Relaxed structures from a DFT study of Ir on Hf's site in HfO2 (P21/c)

They can include metastable forms and reference structures, such as a clean host or a free molecule. Learned potentials proposed many of the starting structures, and made any amorphous part.

A periodic cell (Hf47IrO96, charge -5), relaxed in HSE06:
144
Lattice="-4.2489 10.3633 -5.2169 4.2489 10.3633 5.2169 11.0918 -5.1816 -5.2374" pbc="T T T"
Ir 7.748 5.738 -8.209
O 5.931 6.632 -7.911
O 6.677 9.063 -7.78
O 6.384 3.459 -7.662
O 8.487 0.84 -7.057
O 3.362 6.038 -7.016
O 8.484 11.215 -7.022
Hf 5.26 4.962 -6.824
Hf 5.101 10.116 -6.772
Hf 9.809 5.172 -6.648
Hf 7.312 7.455 -6.443
Hf 7.312 2.31 -6.31
Hf 2.196 7.529 -6.29
O 8.986 -1.671 -6.06
O 9.02 3.418 -6.004
O 3.932 3.485 -6.036
O 3.903 8.638 -6.028
O 8.995 8.568 -6.027
O -1.243 8.696 -5.981
O 10.742 -3.791 -5.528
O 5.746 1.243 -5.358
O 10.847 1.261 -5.35
O 0.649 11.619 -5.351
O 10.846 11.57 -5.38
O 0.617 6.441 -5.327
O 5.806 6.476 -5.299
O 10.951 6.453 -5.314
O 5.736 11.604 -5.345
O 8.493 6.162 -5.204
O 6.209 9.131 -5.155
O 6.261 3.936 -5.104
O 1.052 9.114 -5.064
O -2.049 12.099 -4.62
O 8.057 1.687 -4.39
O 2.946 6.916 -4.422
O 2.903 12.093 -4.387
O 8.018 12.125 -4.417
Hf 9.831 -2.388 -4.221
Hf 4.678 2.865 -4.165
Hf 4.696 7.988 -4.157
Hf -0.489 13.166 -4.191
Hf 9.789 13.158 -4.184
Hf 9.782 2.797 -4.116
Hf 9.505 7.81 -4.106
Hf 4.641 13.143 -4.125
Hf -0.594 8.141 -4.041
Hf 11.961 10.51 -3.758
Hf 6.883 0.194 -3.694
Hf 12.004 0.218 -3.722
Hf 1.741 5.44 -3.695
Hf 12.005 5.393 -3.719
Hf 6.993 5.457 -3.703
Hf 6.892 10.566 -3.736
Hf 6.919 15.771 -3.679
Hf 1.703 10.577 -3.64
O 8.681 9.633 -3.532
O 3.495 14.704 -3.454
O 8.61 14.714 -3.476
O 8.595 -0.891 -3.43
O 3.464 4.34 -3.444
O 3.446 9.488 -3.421
O 8.598 4.252 -3.345
O 7.677 7.363 -3.29
O -1.721 9.661 -3.296
O 10.439 11.517 -2.798
O 5.321 1.337 -2.744
O 10.428 1.317 -2.739
O 10.372 6.414 -2.723
O 5.266 6.5 -2.749
O 0.153 6.572 -2.726
O 5.326 11.7 -2.745
O 0.157 11.76 -2.691
O 5.303 16.89 -2.726
O 5.783 -1.341 -2.476
O 5.78 3.838 -2.53
O 10.905 3.814 -2.478
O 0.674 3.869 -2.53
O 10.879 8.922 -2.525
O 0.616 9.088 -2.452
O 5.756 9.063 -2.543
O 5.782 14.216 -2.5
O 0.702 14.258 -2.493
O 2.552 0.889 -1.908
O 7.604 0.826 -1.795
O 2.481 6.11 -1.828
O 12.719 6.054 -1.841
O 7.622 11.207 -1.82
O 2.517 11.261 -1.812
O 2.515 16.441 -1.827
Hf 4.243 5.01 -1.558
Hf 9.374 10.148 -1.59
Hf 4.227 10.15 -1.552
Hf 4.219 -0.209 -1.526
Hf 9.335 4.911 -1.47
Hf -0.88 4.966 -1.544
O 7.477 5.717 -1.542
Hf -0.891 15.274 -1.502
Hf 4.22 15.352 -1.531
Hf 6.572 7.514 -1.257
Hf 1.361 2.334 -1.089
Hf 6.444 2.373 -1.102
Hf 11.556 2.368 -1.095
Hf 11.554 7.535 -1.11
Hf 1.272 7.625 -1.089
Hf 1.309 12.752 -1.077
Hf 6.495 12.764 -1.108
Hf 1.288 17.959 -1.082
O 3.055 3.549 -0.859
O 8.219 8.62 -0.854
O 8.231 3.305 -0.824
O 13.192 3.505 -0.84
O 3.021 8.681 -0.807
O 3.058 13.842 -0.817
O 4.906 11.638 -0.161
O 9.984 6.433 -0.116
O 4.888 6.463 -0.144
O 5.376 9.118 0.04
O 0.15 19.368 -0.023
O 5.382 3.937 0.084
O 10.454 3.925 0.132
O 0.269 3.966 0.074
O 10.478 9.106 0.108
O 0.228 14.26 0.093
O 5.376 14.3 0.096
O 0.238 9.076 0.204
O 2.084 6.911 0.796
O 12.289 6.926 0.774
O 7.18 6.958 0.784
O 2.131 12.067 0.798
O 7.217 12.093 0.763
O 2.026 17.29 0.825
Hf 3.821 7.997 1.042
Hf 8.909 7.982 1.07
Hf 3.823 13.169 1.064
Hf 6.014 5.429 1.488
Hf 6.031 10.58 1.458
O 2.616 4.308 1.815
O 2.639 9.488 1.804
O 7.756 9.492 1.781
O 2.625 14.66 1.785
O 4.488 11.679 2.42
O 4.436 6.532 2.479
O 4.972 9.041 2.654
Hf 3.39 10.15 3.713

A periodic cell (Hf47IrO96, charge -4, net moment 1 μB), relaxed in HSE06:
144
Lattice="-4.2489 10.3633 -5.2169 4.2489 10.3633 5.2169 11.0918 -5.1816 -5.2374" pbc="T T T"
O 5.983 6.649 -7.801
O 6.524 3.704 -7.681
O 6.72 9.077 -7.742
O 8.507 0.92 -7.11
O 3.337 5.998 -7.01
O 8.509 11.269 -7.047
Hf 5.165 4.989 -6.819
O 8.488 6.08 -6.798
Hf 5.1 10.128 -6.774
Hf 7.286 2.372 -6.341
Hf 2.187 7.522 -6.33
Hf 7.299 7.535 -6.345
O 8.958 -1.65 -6.029
O 8.998 3.435 -5.973
O 3.922 3.455 -6.032
O 3.919 8.614 -6.045
O 9.036 8.696 -6.03
O 10.677 -3.781 -5.508
O 5.732 1.261 -5.352
O 5.753 11.627 -5.35
O 10.843 1.265 -5.348
O 0.654 6.384 -5.323
O 5.743 6.429 -5.281
O 10.865 6.452 -5.326
O 0.664 11.607 -5.344
O 10.875 11.603 -5.346
O 1.109 9.061 -5.15
O 6.237 3.933 -5.099
O 6.209 9.133 -5.123
Ir -2.06 10.066 -5.015
O 8.048 1.698 -4.412
O 2.922 6.922 -4.402
O 2.938 12.084 -4.418
O 8.068 12.097 -4.418
O -2.237 12.255 -4.393
O 8.003 6.985 -4.33
Hf 4.662 7.98 -4.161
Hf 9.759 7.997 -4.156
Hf -0.508 13.153 -4.16
Hf 4.655 13.158 -4.156
Hf 9.846 13.211 -4.162
Hf 9.824 -2.457 -4.127
Hf 4.661 2.823 -4.15
Hf 9.753 2.804 -4.138
Hf -0.417 7.994 -4.138
Hf 11.999 10.606 -3.772
Hf 6.884 0.181 -3.708
Hf 11.994 0.226 -3.715
Hf 1.758 5.392 -3.692
Hf 6.873 5.409 -3.705
Hf 11.976 5.4 -3.706
Hf 1.732 10.568 -3.717
Hf 6.892 10.593 -3.716
Hf 6.884 15.76 -3.706
O 3.483 9.507 -3.454
O 3.494 14.687 -3.47
O 8.583 14.684 -3.45
O 8.624 -0.876 -3.425
O 8.598 4.334 -3.423
O 3.508 4.367 -3.445
O 8.591 9.51 -3.413
O -1.723 9.254 -3.234
O 10.424 11.622 -2.766
O 5.314 11.686 -2.752
O 5.32 1.338 -2.726
O 10.43 1.341 -2.73
O 0.195 6.523 -2.708
O 5.302 6.522 -2.716
O 10.388 6.509 -2.731
O 0.161 11.669 -2.738
O 5.321 16.825 -2.733
O 5.88 -1.354 -2.532
O 5.787 3.845 -2.51
O 0.663 3.86 -2.496
O 10.896 3.85 -2.506
O 0.718 9.027 -2.533
O 5.788 9.02 -2.526
O 10.898 9.011 -2.526
O 0.656 14.174 -2.509
O 5.773 14.182 -2.509
O 7.625 0.85 -1.805
O 2.49 6.047 -1.791
O 7.58 6 -1.765
O 12.7 6.062 -1.837
O 2.494 11.225 -1.839
O 7.595 11.207 -1.772
O 2.395 16.2 -1.779
O 3.472 18.515 -1.794
O 2.401 0.72 -1.709
Hf 4.208 -0.302 -1.575
Hf 4.222 10.149 -1.572
Hf -0.917 4.962 -1.522
Hf 4.22 4.966 -1.533
Hf 9.335 4.974 -1.52
Hf 9.335 10.123 -1.521
Hf -1.024 10.157 -1.536
Hf 4.196 15.321 -1.541
Hf -0.854 15.369 -1.519
Hf 1.561 18.037 -1.155
Hf 6.434 2.356 -1.104
Hf 11.58 2.389 -1.088
Hf 1.308 7.579 -1.092
Hf 6.44 7.552 -1.101
Hf 11.54 7.566 -1.079
Hf 1.31 12.716 -1.095
Hf 6.464 12.77 -1.088
Hf 1.268 2.379 -1.033
O 3.073 3.423 -0.889
O 8.174 3.43 -0.838
O 13.229 3.526 -0.806
O 3.049 8.65 -0.832
O 8.168 8.577 -0.828
O 3.074 13.752 -0.84
O 4.887 11.604 -0.155
O 4.852 6.439 -0.132
O 9.959 6.44 -0.105
O 0.228 19.382 -0.064
O 5.357 3.924 0.085
O 10.459 3.929 0.101
O 0.242 3.96 0.097
O 0.226 9.108 0.112
O 5.362 9.112 0.055
O 10.443 9.104 0.101
O 0.277 14.277 0.104
O 5.347 14.28 0.107
O 2.183 17.205 0.679
O 2.054 6.946 0.799
O 7.112 6.933 0.839
O 12.276 6.92 0.799
O 2.088 12.058 0.786
O 7.115 12.213 0.87
Hf 3.794 7.997 1.073
Hf 3.792 13.163 1.074
Hf 8.81 7.998 1.193
Hf 6.002 10.579 1.448
Hf 5.976 5.366 1.522
O 7.855 9.769 1.557
O 2.666 4.399 1.757
O 2.608 9.493 1.804
O 2.615 14.656 1.79
O 4.466 11.706 2.441
O 4.451 6.55 2.463
O 4.965 9.072 2.608
Hf 3.391 10.17 3.699

A periodic cell (Hf47IrO96, charge -5), relaxed in HSE06:
144
Lattice="-4.2489 10.3633 -5.2169 4.2489 10.3633 5.2169 11.0918 -5.1816 -5.2374" pbc="T T T"
Ir 7.871 5.793 -8.38
O 6.687 9.102 -7.781
O 6.69 4.017 -7.709
O 5.382 6.91 -7.612
O 8.472 0.899 -7.05
O 8.479 11.231 -7.01
O 3.164 5.899 -6.933
Hf 9.76 5.207 -6.769
Hf 5.089 10.109 -6.768
Hf 5.08 5.043 -6.747
Hf 7.205 7.416 -6.583
Hf 7.312 2.439 -6.326
Hf 2.182 7.544 -6.289
O 8.951 8.549 -6.095
O 8.975 -1.687 -6.022
O 3.918 3.455 -6.032
O 9.002 3.499 -5.967
O -1.206 8.622 -6.031
O 3.864 8.655 -5.999
O 10.727 -3.832 -5.481
O 5.752 1.272 -5.364
O 10.835 1.254 -5.343
O 8.403 6.164 -5.294
O 0.643 6.392 -5.34
O 10.907 6.428 -5.328
O 0.612 11.602 -5.323
O 5.75 11.616 -5.344
O 10.817 11.583 -5.346
O 5.787 6.447 -5.242
O 6.214 3.941 -5.115
O 1.089 9.094 -5.126
O 6.185 9.141 -5.148
O 8.044 1.734 -4.43
O 2.934 6.912 -4.391
O -2.183 12.148 -4.374
O 2.9 12.076 -4.397
O 8.038 12.163 -4.408
Hf 9.441 7.786 -4.196
Hf 9.81 13.286 -4.172
Hf 9.803 -2.467 -4.132
Hf 4.681 2.823 -4.148
Hf 9.793 2.82 -4.127
Hf -0.464 7.964 -4.104
Hf 4.697 7.993 -4.141
Hf 4.629 13.123 -4.132
Hf -0.468 13.173 -4.122
Hf 6.901 0.21 -3.712
Hf 11.987 0.218 -3.725
Hf 1.767 5.397 -3.682
Hf 11.979 5.386 -3.723
Hf 6.972 5.464 -3.698
Hf 11.93 10.545 -3.728
Hf 6.913 10.579 -3.747
Hf 6.849 15.768 -3.688
Hf 1.712 10.521 -3.642
O 8.727 9.664 -3.55
O 3.483 14.685 -3.463
O 8.599 -0.864 -3.438
O 3.469 4.297 -3.415
O 8.608 4.293 -3.356
O 3.496 9.516 -3.43
O 8.585 14.722 -3.406
O 7.673 7.36 -3.291
O -1.508 9.297 -3.249
O 5.259 16.891 -2.755
O 5.311 1.322 -2.733
O 10.423 1.341 -2.733
O 0.177 6.475 -2.713
O 5.248 6.49 -2.713
O 10.371 6.478 -2.743
O 0.138 11.689 -2.686
O 5.327 11.686 -2.741
O 10.445 11.813 -2.744
O 5.783 -1.347 -2.501
O 0.653 3.822 -2.493
O 5.783 3.82 -2.521
O 10.904 3.842 -2.472
O 0.872 8.958 -2.532
O 5.776 9.061 -2.532
O 10.912 9.055 -2.47
O 0.674 14.203 -2.495
O 5.747 14.179 -2.5
O 12.715 6.069 -1.855
O 2.515 16.409 -1.85
O 7.605 0.838 -1.808
O 2.5 0.86 -1.81
O 2.49 6.034 -1.79
O 7.619 11.218 -1.826
O 2.514 11.254 -1.811
Hf 9.373 10.177 -1.574
Hf 4.208 -0.231 -1.518
Hf 9.316 4.926 -1.474
Hf -0.92 4.955 -1.511
Hf 4.241 4.973 -1.528
O 7.46 5.72 -1.535
Hf 4.232 10.141 -1.546
Hf -0.916 15.276 -1.483
Hf 4.214 15.325 -1.536
Hf 6.564 7.523 -1.248
Hf 6.435 2.353 -1.088
Hf 11.558 2.375 -1.086
Hf 1.303 7.596 -1.083
Hf 11.544 7.559 -1.121
Hf 1.295 12.725 -1.059
Hf 6.462 12.739 -1.097
Hf 1.299 17.927 -1.075
Hf 1.305 2.343 -1.047
O 8.215 8.658 -0.86
O 8.219 3.309 -0.83
O 3.052 3.446 -0.801
O 13.189 3.543 -0.805
O 3.066 8.641 -0.808
O 3.037 13.838 -0.8
O 4.887 6.444 -0.127
O 9.948 6.45 -0.135
O 4.887 11.627 -0.14
O 0.177 19.377 -0.046
O 0.259 3.946 0.095
O 5.366 3.921 0.102
O 10.437 3.938 0.136
O 5.391 9.118 0.054
O 10.465 9.125 0.114
O 0.196 14.255 0.108
O 5.362 14.268 0.12
O 0.288 9.036 0.203
O 2.097 6.9 0.814
O 12.232 6.894 0.762
O 7.17 6.972 0.784
O 2.109 12.055 0.794
O 7.203 12.078 0.785
O 2.067 17.187 0.756
Hf 3.824 7.984 1.052
Hf 8.904 8.003 1.068
Hf 3.791 13.171 1.085
Hf 6.022 5.434 1.486
Hf 6.014 10.57 1.488
O 2.632 4.342 1.81
O 2.63 9.485 1.802
O 7.746 9.515 1.785
O 2.583 14.649 1.813
O 4.467 11.679 2.45
O 4.443 6.513 2.5
O 4.962 9.027 2.65
Hf 3.382 10.153 3.688
